Relaxed structures from a DFT study of interstitial As in Si (Fd-3m)

They can include metastable forms, forms that only their symmetry keeps from distorting, and reference structures, such as a clean host or a free molecule. Many lattices were held, and may come from another functional. Learned potentials proposed many of the starting structures, and made any amorphous part.

A supercell with the defect (1 As and 216 Si atoms, charge -1), relaxed in r2SCAN:
217
Lattice="16.3327 0 0 0 0 16.3327 0 -16.3327 0" pbc="T T T"
Si 11.585 -4.761 0.638
Si 0.659 -15.66 0.678
Si 6.106 -15.641 0.696
Si 3.387 -12.927 0.685
Si 8.832 -12.907 0.702
Si 14.272 -12.935 0.681
Si 0.678 -10.213 0.68
Si 6.115 -10.197 0.687
Si 11.568 -10.204 0.685
Si 3.406 -7.49 0.682
Si 8.844 -7.483 0.68
Si 14.302 -7.492 0.675
Si 0.695 -4.777 0.68
Si 6.122 -4.757 0.683
Si 14.271 -2.065 0.659
Si 3.396 -2.041 0.683
Si 11.504 -15.466 0.831
Si 8.695 -2.005 0.781
Si 4.749 -14.28 2.048
Si 15.635 -14.294 2.045
Si 2.034 -11.566 2.047
Si 4.765 -8.836 2.048
Si 10.208 -8.839 2.044
Si 15.653 -8.85 2.042
Si 2.049 -6.129 2.043
Si 7.495 -6.108 2.041
Si 12.93 -6.12 2.023
Si 15.664 -3.401 2.028
Si 10.228 -3.348 1.979
Si 2.03 -0.679 2.041
Si 12.91 -0.657 2.023
Si 12.925 -11.563 2.053
Si 7.474 -11.55 2.051
Si 4.758 -3.396 2.05
Si 7.385 -0.662 2.142
Si 10.172 -14.155 2.187
Si 14.277 -15.654 3.416
Si 3.389 -15.649 3.406
Si 8.82 -15.633 3.437
Si 0.669 -12.931 3.4
Si 6.118 -12.923 3.409
Si 3.401 -10.204 3.404
Si 8.843 -10.193 3.412
Si 14.291 -10.205 3.404
Si 0.681 -7.487 3.399
Si 6.129 -7.471 3.403
Si 11.575 -7.477 3.397
Si 3.401 -4.764 3.406
Si 14.294 -4.76 3.386
Si 8.873 -4.728 3.367
Si 0.679 -2.046 3.404
Si 11.57 -2.019 3.39
Si 11.569 -12.843 3.497
Si 6.064 -2.038 3.47
Si 10.208 -6.108 4.745
Si 12.927 -3.395 4.742
Si 2.033 -14.285 4.764
Si 7.468 -14.278 4.79
Si 12.93 -14.278 4.778
Si 4.76 -11.562 4.769
Si 15.649 -11.568 4.764
Si 10.197 -11.512 4.82
Si 2.041 -8.845 4.764
Si 7.484 -8.833 4.766
Si 12.93 -8.842 4.762
Si 4.768 -6.117 4.766
Si 15.649 -6.124 4.752
Si 2.041 -3.4 4.765
Si 7.493 -3.399 4.756
Si 4.725 -0.669 4.8
Si 10.204 -0.672 4.762
Si 15.654 -0.677 4.763
Si 0.682 -15.655 6.124
Si 6.108 -15.645 6.143
Si 11.566 -15.648 6.127
Si 3.398 -12.929 6.128
Si 8.839 -12.917 6.143
Si 14.293 -12.926 6.133
Si 0.681 -10.21 6.124
Si 6.125 -10.202 6.127
Si 3.406 -7.485 6.123
Si 8.854 -7.472 6.116
Si 14.297 -7.489 6.117
Si 0.68 -4.77 6.116
Si 6.138 -4.761 6.121
Si 11.574 -4.76 6.111
Si 3.393 -2.046 6.137
Si 8.846 -2.037 6.123
Si 14.29 -2.044 6.114
Si 11.573 -10.178 6.152
Si 4.755 -14.283 7.502
Si 10.206 -14.288 7.49
Si 15.655 -14.291 7.485
Si 2.04 -11.57 7.49
Si 7.481 -11.559 7.499
Si 12.932 -11.565 7.489
Si 15.653 -8.851 7.484
Si 4.766 -8.844 7.489
Si 10.207 -8.832 7.488
Si 2.045 -6.126 7.482
Si 7.493 -6.122 7.484
Si 12.934 -6.127 7.47
Si 4.773 -3.402 7.48
Si 10.212 -3.403 7.477
Si 15.655 -3.405 7.472
Si 2.054 -0.676 7.477
Si 7.482 -0.679 7.485
Si 12.933 -0.681 7.479
Si 8.842 -15.652 8.846
Si 14.3 -15.659 8.841
Si 11.572 -12.931 8.848
Si 3.405 -10.21 8.849
Si 14.298 -10.219 8.848
Si 0.686 -7.493 8.843
Si 6.135 -7.488 8.846
Si 11.581 -7.499 8.83
Si 3.419 -4.771 8.838
Si 8.857 -4.766 8.843
Si 14.298 -4.774 8.832
Si 0.716 -2.053 8.809
Si 6.125 -2.042 8.846
Si 11.576 -2.049 8.84
Si 3.397 -15.653 8.856
Si 0.683 -12.937 8.851
Si 6.122 -12.926 8.859
Si 8.85 -10.2 8.85
Si 15.718 -0.684 10.148
Si 2.038 -14.294 10.221
Si 7.487 -14.291 10.214
Si 12.932 -14.297 10.205
Si 4.763 -11.567 10.218
Si 10.21 -11.568 10.206
Si 15.652 -11.584 10.212
Si 2.044 -8.853 10.209
Si 12.937 -8.858 10.198
Si 7.491 -8.844 10.215
Si 10.221 -6.157 10.174
Si 4.776 -6.129 10.205
Si 15.659 -6.132 10.201
Si 2.06 -3.41 10.191
Si 7.489 -3.404 10.201
Si 12.945 -3.414 10.189
Si 4.763 -0.68 10.207
Si 10.208 -0.687 10.195
Si 11.581 -4.815 11.522
Si 14.39 -2.06 11.469
Si 0.673 -15.656 11.577
Si 6.117 -15.651 11.571
Si 11.569 -15.67 11.554
Si 3.401 -12.933 11.576
Si 8.854 -12.933 11.572
Si 14.291 -12.946 11.578
Si 0.683 -10.222 11.567
Si 6.132 -10.211 11.574
Si 11.572 -10.209 11.566
Si 3.416 -7.495 11.564
Si 8.854 -7.482 11.571
Si 14.3 -7.506 11.557
Si 0.707 -4.777 11.551
Si 6.131 -4.763 11.57
Si 3.402 -2.043 11.565
Si 8.844 -2.039 11.56
Si 10.166 -3.498 12.841
Si 13.03 -0.717 12.779
Si 4.76 -14.289 12.94
Si 10.229 -14.289 12.926
Si 2.033 -11.583 12.937
Si 7.488 -11.573 12.938
Si 12.93 -11.572 12.927
Si 4.767 -8.855 12.934
Si 15.661 -8.862 12.926
Si 10.212 -8.849 12.929
Si 2.059 -6.138 12.923
Si 7.489 -6.122 12.937
Si 12.952 -6.149 12.915
Si 4.763 -3.402 12.925
Si 15.687 -3.422 12.903
Si 2.039 -0.685 12.93
Si 7.477 -0.684 12.927
Si 15.616 -14.327 12.956
Si 11.947 -2.457 13.836
Si 8.757 -15.557 14.249
Si 3.393 -15.652 14.296
Si 14.229 -15.707 14.311
Si 0.661 -12.947 14.291
Si 6.092 -12.898 14.305
Si 11.567 -12.92 14.298
Si 3.405 -10.222 14.291
Si 8.846 -10.206 14.295
Si 14.293 -10.216 14.291
Si 0.737 -7.543 14.28
Si 6.123 -7.487 14.293
Si 11.578 -7.49 14.286
Si 14.437 -4.901 14.254
Si 3.406 -4.767 14.289
Si 8.843 -4.766 14.312
Si 0.679 -2.05 14.288
Si 6.112 -2.036 14.291
Si 13.081 -3.59 15.585
Si 2.043 -3.407 15.649
Si 2.027 -14.295 15.658
Si 12.888 -14.293 15.667
Si 7.439 -14.241 15.665
Si 4.747 -11.556 15.664
Si 10.203 -11.565 15.661
Si 15.646 -11.578 15.658
Si 2.069 -8.877 15.656
Si 12.935 -8.851 15.651
Si 7.483 -8.846 15.655
Si 15.746 -6.212 15.652
Si 4.764 -6.124 15.655
Si 10.214 -6.134 15.65
Si 7.471 -3.385 15.653
Si 4.757 -0.673 15.659
Si 15.639 -0.703 15.653
As 11.711 -1.364 15.803
Si 9.748 -0.261 16.034
